Relaxed structures from a DFT study of Co on Si's site in Si2N2O (Cmc21)

They can include metastable forms and reference structures, such as a clean host or a free molecule. Learned potentials proposed many of the starting structures, and made any amorphous part.

A periodic cell (CoN64O32Si63, net moment 5 μB), relaxed in HSE06:
160
Lattice="-4.4433 -8.2584 -9.7141 4.4433 8.2584 -9.7141 13.33 2.7528 0" pbc="T T T"
N 1.944 -0.679 -17.752
N 6.399 2.074 -17.755
N 11.377 2.075 -17.758
O 8.891 1.14 -17.251
O 13.328 3.898 -17.226
Si 1.572 0.828 -16.99
Si 7.32 0.829 -17.001
Si 10.462 0.821 -17.009
Si 11.753 3.583 -17.003
N 2.484 -2.072 -15.325
N 1.964 0.684 -15.322
N 6.958 0.686 -15.326
N 10.845 0.668 -15.342
N 2.502 3.43 -15.324
N 6.384 3.442 -15.328
N 11.363 3.435 -15.333
O 4.467 1.597 -14.863
O 8.868 4.362 -14.884
O 8.89 -1.15 -14.811
O 0.002 -1.129 -14.804
Si 1.577 -0.818 -14.563
Si 7.32 -0.824 -14.569
Si 10.463 -0.835 -14.573
Si 2.905 1.923 -14.577
Si 6.028 1.929 -14.58
Si 11.754 1.924 -14.592
Si 7.309 4.688 -14.584
Si 10.429 4.694 -14.61
N 2.49 -3.434 -12.898
N 6.394 -3.434 -12.899
N 1.976 -0.679 -12.899
N 6.937 -0.677 -12.9
N 10.823 -0.709 -12.893
N 11.359 2.009 -12.926
N 2.618 2.067 -12.893
N 6.392 2.079 -12.904
N 6.973 4.83 -12.902
N 10.726 4.894 -12.944
N 15.289 7.567 -12.893
O 13.459 4.015 -12.474
O -0.003 -4.367 -12.379
O 4.45 -1.616 -12.379
O 8.883 1.14 -12.372
O 4.475 3.959 -12.368
O 8.857 6.74 -12.331
Si 1.645 0.847 -12.156
Si -1.573 -4.695 -12.139
Si 1.572 -4.678 -12.141
Si 2.877 -1.93 -12.142
Si 6.021 -1.927 -12.144
Si 7.306 0.83 -12.144
Si 10.446 0.792 -12.132
Si 2.911 3.589 -12.141
Si 6.038 3.592 -12.145
Co 11.76 3.617 -12.128
Si 7.298 6.347 -12.137
Si 10.424 6.377 -12.137
N -1.95 -4.835 -10.466
N 1.949 -4.827 -10.47
N 6.928 -4.828 -10.473
N 2.494 -2.075 -10.472
N 6.398 -2.073 -10.473
N 1.978 0.678 -10.474
N 6.935 0.68 -10.474
N 10.845 0.667 -10.462
N 2.509 3.433 -10.473
N 6.408 3.429 -10.474
N 6.911 6.182 -10.469
N 10.837 6.188 -10.469
N 11.385 8.938 -10.47
N 15.28 8.935 -10.471
N 11.353 3.417 -10.371
O 4.441 -3.896 -9.953
O 0.007 -1.138 -9.951
O 8.887 -1.146 -9.955
O 4.435 7.121 -9.95
O 0.003 -6.656 -9.947
O 4.454 1.614 -9.942
O 8.877 4.38 -9.949
O 13.334 7.108 -9.949
Si -1.571 -6.342 -9.709
Si 1.576 -6.335 -9.712
Si 2.868 -3.581 -9.713
Si 6.014 -3.58 -9.718
Si 1.584 -0.822 -9.72
Si 7.314 -0.826 -9.72
Si 10.46 -0.841 -9.705
Si 2.88 1.927 -9.711
Si 6.025 1.928 -9.713
Si 11.768 1.894 -9.679
Si 7.302 4.684 -9.71
Si 10.438 4.702 -9.683
Si 6.007 7.432 -9.708
Si 11.762 7.431 -9.711
Si 14.909 7.424 -9.719
Si 16.193 10.184 -9.715
N 6.934 -0.672 -8.052
N -1.952 -6.19 -8.039
N 2.488 -3.43 -8.043
N 6.395 -3.428 -8.05
N 1.948 -0.676 -8.045
N 10.832 -0.69 -8.034
N 11.396 2.048 -8.009
N 2.49 2.073 -8.042
N 6.404 2.078 -8.042
N 6.932 4.83 -8.038
N 10.824 4.831 -8.017
N 11.378 7.58 -8.04
N 15.286 7.574 -8.048
O -0.002 -4.364 -7.533
O 4.439 -1.605 -7.537
O 8.89 1.141 -7.524
O 4.445 3.892 -7.524
O 13.323 3.901 -7.524
O 8.882 6.659 -7.516
Si -1.572 -4.685 -7.282
Si 1.571 -4.676 -7.288
Si 2.867 -1.921 -7.29
Si 6.014 -1.916 -7.303
Si 1.568 0.83 -7.288
Si 7.316 0.83 -7.286
Si 10.457 0.813 -7.268
Si 2.872 3.578 -7.285
Si 6.018 3.581 -7.282
Si 11.752 3.576 -7.277
Si 7.308 6.337 -7.28
Si 10.454 6.344 -7.271
N 2.485 -2.063 -5.618
N 6.394 -2.061 -5.638
N 1.945 0.682 -5.615
N 6.941 0.682 -5.615
N 10.827 0.671 -5.598
N 2.498 3.428 -5.613
N 6.393 3.433 -5.611
N 11.371 3.432 -5.607
N 10.834 6.194 -5.603
O 8.886 -1.154 -5.086
O -0.01 -1.144 -5.111
O 4.446 1.603 -5.094
O 8.883 4.369 -5.094
Si 1.559 -0.824 -4.862
Si 7.312 -0.829 -4.86
Si 2.873 1.919 -4.857
Si 6.019 1.924 -4.856
Si 11.749 1.922 -4.855
Si 7.309 4.681 -4.855
Si 10.456 4.681 -4.854
Si 10.46 -0.841 -4.847
N 1.92 -0.686 -3.187
N 6.93 -0.668 -3.188
N 2.498 2.058 -3.184
N 6.398 2.076 -3.185
N 11.383 2.068 -3.182
O 8.893 1.139 -2.67
O 13.326 3.908 -2.66
Si 1.566 0.824 -2.427
Si 7.32 0.833 -2.429
Si 10.465 0.82 -2.429
Si 11.755 3.578 -2.428
N 1.95 0.675 -0.756

A periodic cell (CoN64O32Si63, charge -1, net moment 4 μB), relaxed in HSE06:
160
Lattice="-4.4433 -8.2584 -9.7141 4.4433 8.2584 -9.7141 13.33 2.7528 0" pbc="T T T"
N 1.988 -0.67 -17.76
N 6.401 2.077 -17.758
N 11.412 2.07 -17.622
O 8.884 1.128 -17.227
O 13.344 3.929 -17.218
Si 1.578 0.826 -17.007
Si 7.316 0.828 -16.997
Si 10.47 0.832 -16.988
Si 11.767 3.582 -16.98
N 2.487 -2.077 -15.326
N 1.958 0.673 -15.331
N 6.933 0.682 -15.324
N 10.813 0.672 -15.298
N 2.488 3.424 -15.343
N 6.398 3.433 -15.329
N 11.406 3.463 -15.289
O -0.005 -1.151 -14.804
O 8.874 -1.16 -14.791
O 4.445 1.615 -14.811
O 8.89 4.365 -14.8
Si 1.567 -0.829 -14.574
Si 7.305 -0.826 -14.565
Si 10.447 -0.833 -14.56
Si 2.868 1.923 -14.575
Si 6.017 1.929 -14.569
Si 11.749 1.927 -14.577
Si 7.316 4.678 -14.569
Si 10.465 4.686 -14.559
N 2.485 -3.439 -12.9
N 6.411 -3.412 -12.916
N 1.95 -0.684 -12.902
N 6.922 -0.665 -12.896
N 10.825 -0.691 -12.887
N 2.496 2.07 -12.904
N 6.392 2.084 -12.897
N 11.385 2.066 -12.894
N 6.936 4.826 -12.899
N 10.842 4.821 -12.887
N 15.272 7.567 -12.933
O 8.909 6.652 -12.483
O -0.008 -4.355 -12.369
O 4.437 -1.618 -12.393
O 8.886 1.146 -12.381
O 4.433 3.896 -12.378
O 13.339 3.894 -12.387
Si 7.355 6.33 -12.154
Si 10.461 6.33 -12.152
Si -1.581 -4.686 -12.139
Si 1.565 -4.681 -12.14
Si 2.866 -1.931 -12.146
Si 6.013 -1.922 -12.139
Si 1.581 0.825 -12.146
Si 7.311 0.838 -12.14
Si 10.46 0.825 -12.143
Si 2.853 3.588 -12.143
Si 6.007 3.592 -12.139
Si 11.767 3.574 -12.146
N -1.956 -4.831 -10.467
N 1.96 -4.829 -10.472
N 6.933 -4.734 -10.5
N 2.486 -2.077 -10.476
N 6.359 -2.029 -10.46
N 1.957 0.671 -10.474
N 6.942 0.704 -10.466
N 10.837 0.679 -10.47
N 2.466 3.419 -10.476
N 11.406 3.435 -10.471
N 6.391 3.452 -10.47
N 7.124 6.197 -10.463
N 10.776 6.188 -10.468
N 11.404 8.931 -10.476
N 15.101 8.864 -10.52
O 0.016 -6.647 -9.958
O 8.877 -1.133 -9.951
O 4.443 1.621 -9.952
O 4.632 6.878 -10.034
O 4.44 -3.875 -9.929
O 0.003 -1.155 -9.946
O 8.911 4.253 -9.91
O 13.275 6.973 -9.893
Si -1.562 -6.341 -9.718
Si 1.591 -6.338 -9.717
Si 2.872 -3.579 -9.712
Si 6.024 -3.565 -9.711
Si 1.576 -0.831 -9.715
Si 7.301 -0.81 -9.711
Si 10.453 -0.83 -9.716
Si 2.865 1.928 -9.717
Si 6.015 1.943 -9.714
Si 11.761 1.923 -9.716
Si 7.353 4.667 -9.711
Si 10.466 4.663 -9.712
Si 6.099 7.389 -9.731
Si 11.733 7.41 -9.709
Si 14.839 7.409 -9.72
Co 16.264 10.119 -9.731
N -1.936 -6.188 -8.048
N 2.485 -3.428 -8.042
N 6.403 -3.422 -8.032
N 1.955 -0.682 -8.044
N 6.929 -0.667 -8.037
N 10.837 -0.68 -8.047
N 2.493 2.069 -8.042
N 6.393 2.083 -8.041
N 11.377 2.075 -8.048
N 6.934 4.827 -8.045
N 10.859 4.832 -8.045
N 11.347 7.592 -8.044
N 15.258 7.57 -8.043
O 0.001 -4.358 -7.524
O 4.442 -1.605 -7.514
O 8.885 1.148 -7.521
O 4.433 3.895 -7.51
O 13.335 3.884 -7.519
O 8.887 6.624 -7.516
Si -1.572 -4.682 -7.295
Si 1.574 -4.677 -7.287
Si 2.871 -1.926 -7.283
Si 6.019 -1.925 -7.281
Si 1.579 0.823 -7.284
Si 7.31 0.836 -7.283
Si 10.46 0.829 -7.29
Si 2.853 3.587 -7.289
Si 6.008 3.589 -7.286
Si 11.761 3.579 -7.284
Si 7.312 6.331 -7.282
Si 10.461 6.332 -7.285
N 2.486 -2.077 -5.614
N 6.387 -2.062 -5.605
N 1.953 0.673 -5.612
N 6.931 0.688 -5.611
N 10.846 0.679 -5.626
N 2.478 3.429 -5.612
N 6.392 3.434 -5.613
N 11.374 3.432 -5.617
N 10.835 6.19 -5.617
O -0.003 -1.14 -5.085
O 8.884 -1.137 -5.129
O 4.435 1.615 -5.105
O 8.886 4.365 -5.094
Si 7.316 -0.822 -4.86
Si 10.459 -0.831 -4.878
Si 2.862 1.925 -4.856
Si 6.006 1.929 -4.857
Si 7.312 4.677 -4.857
Si 10.462 4.683 -4.858
Si 1.572 -0.832 -4.848
Si 11.75 1.927 -4.847
N 1.968 -0.691 -3.181
N 6.95 -0.689 -3.184
N 2.492 2.065 -3.183
N 6.364 2.066 -3.181
N 11.357 2.073 -3.186
O 8.858 1.158 -2.782
O 13.335 3.871 -2.697
Si 1.57 0.812 -2.424
Si 7.313 0.826 -2.444
Si 10.418 0.813 -2.449
Si 11.751 3.585 -2.421
N 1.976 0.669 -0.76

A periodic cell (CoN64O32Si63, charge -2, net moment 3 μB), relaxed in HSE06:
160
Lattice="-4.4433 -8.2584 -9.7141 4.4433 8.2584 -9.7141 13.33 2.7528 0" pbc="T T T"
N 1.96 -0.677 -17.772
N 11.365 2.085 -17.764
N 6.381 2.046 -17.743
O 13.325 3.897 -17.264
O 8.884 1.129 -17.249
Si 1.573 0.83 -17.016
Si 7.311 0.813 -16.996
Si 10.46 0.833 -17.002
Si 11.751 3.595 -17.012
N 1.96 0.691 -15.368
N 2.452 -2.077 -15.327
N 6.957 0.671 -15.319
N 10.828 0.705 -15.327
N 2.502 3.431 -15.328
N 6.377 3.413 -15.302
N 11.363 3.453 -15.34
O -0.024 -1.123 -14.997
O 8.946 -1.156 -14.919
O 4.444 1.601 -14.791
O 8.868 4.366 -14.834
Si 1.53 -0.808 -14.572
Si 7.391 -0.834 -14.576
Si 10.494 -0.814 -14.587
Si 2.862 1.907 -14.562
Si 6.017 1.899 -14.554
Si 11.779 1.947 -14.6
Si 7.295 4.678 -14.581
Si 10.437 4.682 -14.579
N 2.542 -3.586 -12.935
N 6.416 -3.42 -12.904
N 7.216 -0.703 -12.881
N 10.847 -0.664 -12.908
N 1.702 -0.581 -12.949
N 6.425 2.049 -12.891
N 2.473 2.094 -12.901
N 11.466 2.089 -12.909
N 6.94 4.82 -12.902
N 10.777 4.81 -12.901
N 15.296 7.59 -12.899
O 4.699 -1.297 -12.593
O 0.008 -4.386 -12.36
O 4.457 3.881 -12.388
O 8.878 6.666 -12.366
O 8.961 1.269 -12.347
O 13.28 4.115 -12.27
Si 6.097 -1.854 -12.187
Si -1.558 -4.671 -12.145
Si 1.609 -4.691 -12.149
Co 2.97 -1.838 -12.147
Si 1.507 0.85 -12.146
Si 7.405 0.833 -12.144
Si 10.519 0.858 -12.147
Si 2.876 3.577 -12.146
Si 6.029 3.561 -12.149
Si 11.757 3.614 -12.131
Si 7.305 6.331 -12.149
Si 10.45 6.322 -12.142
N -1.953 -4.828 -10.478
N 1.957 -4.842 -10.454
N 6.945 -4.818 -10.476
N 6.425 -2.076 -10.487
N 1.932 0.699 -10.462
N 6.969 0.68 -10.48
N 10.877 0.675 -10.474
N 2.511 3.445 -10.467
N 6.4 3.426 -10.477
N 11.332 3.421 -10.47
N 6.916 6.182 -10.482
N 10.84 6.175 -10.471
N 11.375 8.919 -10.464
N 15.275 8.944 -10.47
N 2.541 -2.062 -10.259
O 8.872 4.382 -9.955
O 4.437 7.117 -9.95
O -0.001 -6.667 -9.944
O 4.453 -3.952 -9.92
O 0.002 -1.095 -9.934
O 8.905 -1.131 -9.929
O 4.449 1.613 -9.942
O 13.337 7.11 -9.934
Si -1.57 -6.332 -9.723
Si 1.577 -6.333 -9.712
Si 2.874 -3.57 -9.689
Si 6.006 -3.57 -9.733
Si 1.601 -0.835 -9.7
Si 7.321 -0.834 -9.719
Si 10.48 -0.822 -9.715
Si 2.864 1.916 -9.72
Si 6.026 1.911 -9.728
Si 11.77 1.936 -9.707
Si 7.298 4.682 -9.715
Si 10.446 4.676 -9.707
Si 6.013 7.433 -9.719
Si 11.758 7.42 -9.709
Si 14.913 7.431 -9.712
Si 16.193 10.195 -9.719
N -1.962 -6.175 -8.06
N 6.394 -3.418 -8.053
N 6.413 2.064 -8.06
N 2.534 -3.487 -7.976
N 1.905 -0.667 -7.991
N 6.931 -0.681 -8.047
N 10.86 -0.673 -8.042
N 2.488 2.078 -8.039
N 11.376 2.082 -8.034
N 6.932 4.83 -8.049
N 10.819 4.826 -8.036
N 11.377 7.566 -8.04
N 15.301 7.587 -8.041
O 4.46 3.883 -7.553
O 0.008 -4.38 -7.517
O 4.431 -1.591 -7.5
O 8.893 1.128 -7.52
O 13.313 3.939 -7.5
O 8.881 6.651 -7.498
Si -1.566 -4.684 -7.284
Si 1.582 -4.702 -7.265
Si 2.849 -1.932 -7.3
Si 6.001 -1.92 -7.291
Si 1.556 0.841 -7.273
Si 7.316 0.821 -7.287
Si 10.469 0.828 -7.283
Si 2.891 3.579 -7.293
Si 6.034 3.566 -7.292
Si 11.746 3.59 -7.273
Si 7.3 6.332 -7.261
Si 10.454 6.333 -7.266
N 2.477 -2.07 -5.611
N 6.39 -2.073 -5.617
N 1.934 0.704 -5.597
N 6.939 0.665 -5.615
N 10.84 0.679 -5.61
N 6.419 3.4 -5.643
N 11.365 3.438 -5.606
N 2.543 3.45 -5.613
N 10.886 6.193 -5.61
O 8.894 4.408 -5.178
O -0.009 -1.132 -5.084
O 8.895 -1.149 -5.093
O 4.445 1.59 -5.115
Si 1.568 -0.818 -4.863
Si 7.317 -0.839 -4.858
Si 10.471 -0.833 -4.855
Si 2.883 1.933 -4.858
Si 6.02 1.919 -4.855
Si 11.745 1.937 -4.853
Si 7.307 4.673 -4.834
Si 10.446 4.703 -4.849
N 1.951 -0.678 -3.19
N 6.949 -0.714 -3.183
N 6.335 1.999 -3.17
N 2.49 2.082 -3.19
N 11.365 2.079 -3.182
O 8.874 1.123 -2.666
O 13.333 3.886 -2.672
Si 1.576 0.831 -2.437
Si 7.295 0.805 -2.427
Si 10.451 0.831 -2.428
Si 11.752 3.593 -2.434
N 1.952 0.68 -0.766

A periodic cell (CoN64O32Si63, net moment 5 μB), relaxed in DD-r2SCAN (31.1% exact exchange):
160
Lattice="-4.4162 -8.2106 -9.6588 4.4162 8.2106 -9.6588 13.2486 2.7369 0" pbc="T T T"
N 6.355 2.06 -17.652
N 11.312 2.061 -17.654
N 1.927 -0.677 -17.648
O 8.836 1.135 -17.155
O 13.246 3.878 -17.129
Si 1.561 0.824 -16.893
Si 7.276 0.825 -16.904
Si 10.397 0.817 -16.911
Si 11.681 3.563 -16.903
N 10.772 0.666 -15.25
N 2.476 -2.058 -15.236
N 1.947 0.682 -15.233
N 6.92 0.684 -15.237
N 2.491 3.412 -15.234
N 6.34 3.424 -15.239
N 11.299 3.416 -15.24
O 4.44 1.585 -14.782
O 8.813 4.335 -14.806
O 0.004 -1.127 -14.728
O 8.835 -1.147 -14.73
Si 1.568 -0.815 -14.481
Si 7.275 -0.821 -14.486
Si 10.397 -0.831 -14.49
Si 2.888 1.911 -14.494
Si 5.989 1.917 -14.497
Si 11.686 1.91 -14.508
Si 7.266 4.66 -14.501
Si 10.364 4.664 -14.523
N 10.647 4.861 -12.864
N 2.479 -3.416 -12.822
N 6.349 -3.416 -12.823
N 1.956 -0.677 -12.824
N 6.899 -0.676 -12.824
N 10.75 -0.705 -12.817
N 11.305 1.992 -12.846
N 2.607 2.053 -12.817
N 6.347 2.065 -12.829
N 6.937 4.8 -12.827
N 15.19 7.521 -12.818
O 13.375 3.998 -12.41
O -0.004 -4.339 -12.311
O 4.421 -1.603 -12.312
O 8.828 1.138 -12.306
O 4.448 3.939 -12.301
O 8.802 6.709 -12.263
Si -1.564 -4.667 -12.069
Si 1.561 -4.651 -12.072
Si 2.859 -1.917 -12.073
Si 5.982 -1.915 -12.074
Si 1.632 0.844 -12.088
Si 7.261 0.826 -12.075
Si 10.379 0.789 -12.061
Si 2.895 3.569 -12.071
Si 6 3.573 -12.076
Co 11.693 3.596 -12.062
Si 7.254 6.312 -12.068
Si 10.357 6.339 -12.068
N -1.934 -4.806 -10.404
N 1.931 -4.797 -10.408
N 6.89 -4.798 -10.411
N 2.484 -2.061 -10.41
N 6.351 -2.06 -10.411
N 1.956 0.677 -10.413
N 6.898 0.678 -10.412
N 10.77 0.665 -10.399
N 2.498 3.415 -10.411
N 6.363 3.411 -10.412
N 6.874 6.147 -10.408
N 10.765 6.154 -10.407
N 11.32 8.889 -10.408
N 15.181 8.885 -10.409
N 11.293 3.4 -10.315
O 0.002 -6.62 -9.893
O 4.413 -3.876 -9.898
O 0.006 -1.137 -9.897
O 8.831 -1.143 -9.901
O 4.425 1.601 -9.888
O 8.823 4.35 -9.895
O 4.408 7.077 -9.896
O 13.252 7.064 -9.895
Si -1.562 -6.307 -9.654
Si 1.565 -6.299 -9.657
Si 2.85 -3.561 -9.658
Si 5.976 -3.561 -9.661
Si 1.572 -0.818 -9.665
Si 7.269 -0.823 -9.663
Si 2.862 1.915 -9.656
Si 5.986 1.915 -9.657
Si 7.258 4.655 -9.655
Si 5.969 7.388 -9.652
Si 11.691 7.387 -9.656
Si 14.817 7.38 -9.663
Si 16.094 10.124 -9.659
Si 10.393 -0.838 -9.649
Si 11.695 1.881 -9.625
Si 10.373 4.674 -9.63
N -1.935 -6.157 -7.992
N 2.477 -3.412 -7.995
N 6.35 -3.411 -8
N 1.931 -0.674 -7.998
N 6.896 -0.671 -8.003
N 10.76 -0.688 -7.986
N 11.329 2.035 -7.964
N 2.479 2.059 -7.995
N 6.358 2.064 -7.994
N 6.895 4.799 -7.991
N 10.753 4.801 -7.972
N 11.313 7.533 -7.992
N 15.187 7.528 -7.999
O -0.003 -4.337 -7.493
O 4.411 -1.594 -7.496
O 8.835 1.136 -7.484
O 4.417 3.871 -7.484
O 13.241 3.879 -7.485
O 8.827 6.621 -7.478
Si 5.976 -1.906 -7.259
Si -1.562 -4.657 -7.24
Si 1.56 -4.649 -7.246
Si 2.849 -1.909 -7.248
Si 1.557 0.825 -7.246
Si 7.271 0.825 -7.244
Si 10.391 0.81 -7.227
Si 2.855 3.558 -7.243
Si 5.98 3.561 -7.241
Si 11.68 3.556 -7.236
Si 7.264 6.3 -7.239
Si 10.39 6.307 -7.231
N 2.474 -2.049 -5.584
N 6.349 -2.049 -5.601
N 1.927 0.68 -5.581
N 6.903 0.679 -5.581
N 10.755 0.669 -5.565
N 2.487 3.41 -5.578
N 6.348 3.414 -5.577
N 11.307 3.414 -5.574
N 10.762 6.159 -5.57
O -0.011 -1.14 -5.085
O 8.831 -1.149 -5.06
O 4.418 1.591 -5.068
O 8.828 4.339 -5.068
Si 1.548 -0.821 -4.833
Si 7.268 -0.826 -4.83
Si 10.394 -0.837 -4.819
Si 2.855 1.907 -4.829
Si 5.981 1.911 -4.828
Si 11.677 1.91 -4.827
Si 7.265 4.652 -4.827
Si 10.391 4.653 -4.826
N 1.9 -0.684 -3.166
N 6.892 -0.668 -3.167
N 2.486 2.045 -3.163
N 6.353 2.061 -3.164
N 11.318 2.055 -3.162
O 8.838 1.134 -2.658
O 13.243 3.888 -2.647
Si 1.554 0.82 -2.412
Si 7.275 0.828 -2.415
Si 10.4 0.815 -2.414
Si 11.682 3.559 -2.414
N 1.933 0.673 -0.749

A periodic cell (CoN64O32Si63, charge -1, net moment 4 μB), relaxed in DD-r2SCAN (31.1% exact exchange):
160
Lattice="-4.4162 -8.2106 -9.6588 4.4162 8.2106 -9.6588 13.2486 2.7369 0" pbc="T T T"
N 1.971 -0.666 -17.656
N 6.357 2.064 -17.655
N 11.35 2.056 -17.514
O 8.83 1.125 -17.131
O 13.262 3.911 -17.122
Si 1.567 0.824 -16.91
Si 7.271 0.825 -16.9
Si 10.406 0.831 -16.889
Si 11.696 3.562 -16.882
N 2.478 3.408 -15.253
N 2.477 -2.061 -15.236
N 1.94 0.673 -15.241
N 6.895 0.681 -15.234
N 10.74 0.672 -15.206
N 6.354 3.417 -15.24
N 11.342 3.446 -15.198
O 8.819 -1.154 -14.709
O -0.005 -1.146 -14.721
O 4.418 1.605 -14.73
O 8.836 4.339 -14.718
Si 1.556 -0.824 -14.49
Si 7.261 -0.82 -14.481
Si 10.381 -0.827 -14.476
Si 2.852 1.912 -14.492
Si 5.98 1.919 -14.485
Si 11.678 1.917 -14.492
Si 7.272 4.652 -14.486
Si 10.401 4.66 -14.476
N 15.172 7.523 -12.857
N 2.476 -3.42 -12.824
N 6.366 -3.392 -12.84
N 1.933 -0.681 -12.826
N 6.884 -0.661 -12.819
N 10.753 -0.688 -12.81
N 2.486 2.058 -12.828
N 6.347 2.072 -12.821
N 11.321 2.054 -12.817
N 6.899 4.798 -12.823
N 10.771 4.792 -12.81
O 8.855 6.617 -12.417
O -0.008 -4.325 -12.3
O 4.41 -1.604 -12.326
O 8.832 1.144 -12.312
O 4.405 3.878 -12.31
O 13.257 3.876 -12.319
Si -1.571 -4.657 -12.069
Si 1.554 -4.652 -12.07
Si 2.85 -1.917 -12.076
Si 5.975 -1.908 -12.069
Si 1.57 0.823 -12.076
Si 7.267 0.836 -12.07
Si 10.395 0.823 -12.073
Si 2.836 3.57 -12.074
Si 5.969 3.575 -12.069
Si 11.697 3.556 -12.076
Si 7.312 6.296 -12.084
Si 10.396 6.295 -12.082
N 14.996 8.817 -10.459
N -1.939 -4.8 -10.405
N 1.944 -4.798 -10.411
N 6.901 -4.704 -10.438
N 2.478 -2.062 -10.413
N 6.315 -2.014 -10.398
N 1.94 0.671 -10.412
N 6.904 0.704 -10.404
N 10.766 0.679 -10.408
N 2.455 3.404 -10.415
N 6.347 3.437 -10.408
N 11.343 3.419 -10.408
N 7.089 6.165 -10.401
N 10.703 6.155 -10.406
N 11.34 8.883 -10.415
O 4.608 6.835 -9.98
O 0.016 -6.609 -9.905
O 4.416 -3.856 -9.877
O 0.004 -1.15 -9.892
O 8.822 -1.126 -9.898
O 4.415 1.612 -9.899
O 8.857 4.226 -9.855
O 13.193 6.928 -9.839
Si -1.552 -6.303 -9.662
Si 1.581 -6.301 -9.661
Si 2.858 -3.558 -9.656
Si 5.99 -3.545 -9.655
Si 1.567 -0.826 -9.659
Si 7.257 -0.805 -9.655
Si 10.388 -0.824 -9.66
Si 2.847 1.919 -9.661
Si 5.977 1.934 -9.658
Si 11.691 1.913 -9.66
Si 7.31 4.641 -9.655
Si 10.401 4.636 -9.656
Si 6.066 7.347 -9.675
Si 11.66 7.368 -9.653
Si 14.745 7.366 -9.664
Co 16.17 10.054 -9.677
N -1.919 -6.153 -8
N 2.477 -3.409 -7.994
N 6.359 -3.403 -7.983
N 1.939 -0.678 -7.996
N 6.892 -0.664 -7.989
N 10.765 -0.677 -7.999
N 2.482 2.057 -7.994
N 6.348 2.071 -7.993
N 11.313 2.063 -8
N 6.896 4.799 -7.997
N 10.788 4.803 -7.997
N 11.282 7.547 -7.995
N 15.16 7.527 -7.996
O 0.002 -4.329 -7.484
O 4.416 -1.592 -7.474
O 8.831 1.145 -7.481
O 4.406 3.877 -7.47
O 13.254 3.865 -7.479
O 8.833 6.589 -7.475
Si -1.561 -4.652 -7.253
Si 1.565 -4.648 -7.245
Si 2.855 -1.912 -7.241
Si 5.982 -1.912 -7.239
Si 1.569 0.821 -7.242
Si 7.266 0.834 -7.24
Si 10.395 0.827 -7.248
Si 2.836 3.569 -7.247
Si 5.97 3.571 -7.244
Si 11.69 3.56 -7.242
Si 7.268 6.297 -7.24
Si 10.396 6.297 -7.242
N 2.477 -2.061 -5.58
N 6.342 -2.046 -5.57
N 1.936 0.672 -5.578
N 6.893 0.687 -5.576
N 10.775 0.678 -5.591
N 2.467 3.414 -5.578
N 6.347 3.418 -5.579
N 11.31 3.415 -5.583
N 10.763 6.158 -5.582
O -0.002 -1.135 -5.058
O 8.829 -1.131 -5.103
O 4.408 1.605 -5.08
O 8.832 4.339 -5.068
Si 10.394 -0.826 -4.85
Si 1.562 -0.826 -4.82
Si 7.272 -0.817 -4.832
Si 2.845 1.916 -4.828
Si 5.968 1.919 -4.829
Si 11.68 1.916 -4.818
Si 7.269 4.65 -4.828
Si 10.398 4.657 -4.83
N 1.951 -0.687 -3.161
N 6.913 -0.686 -3.163
N 2.482 2.053 -3.163
N 6.318 2.053 -3.16
N 11.293 2.06 -3.165
O 8.802 1.156 -2.774
O 13.254 3.852 -2.688
Si 1.56 0.809 -2.41
Si 7.268 0.824 -2.43
Si 10.35 0.811 -2.436
Si 11.681 3.567 -2.407
N 1.958 0.669 -0.754
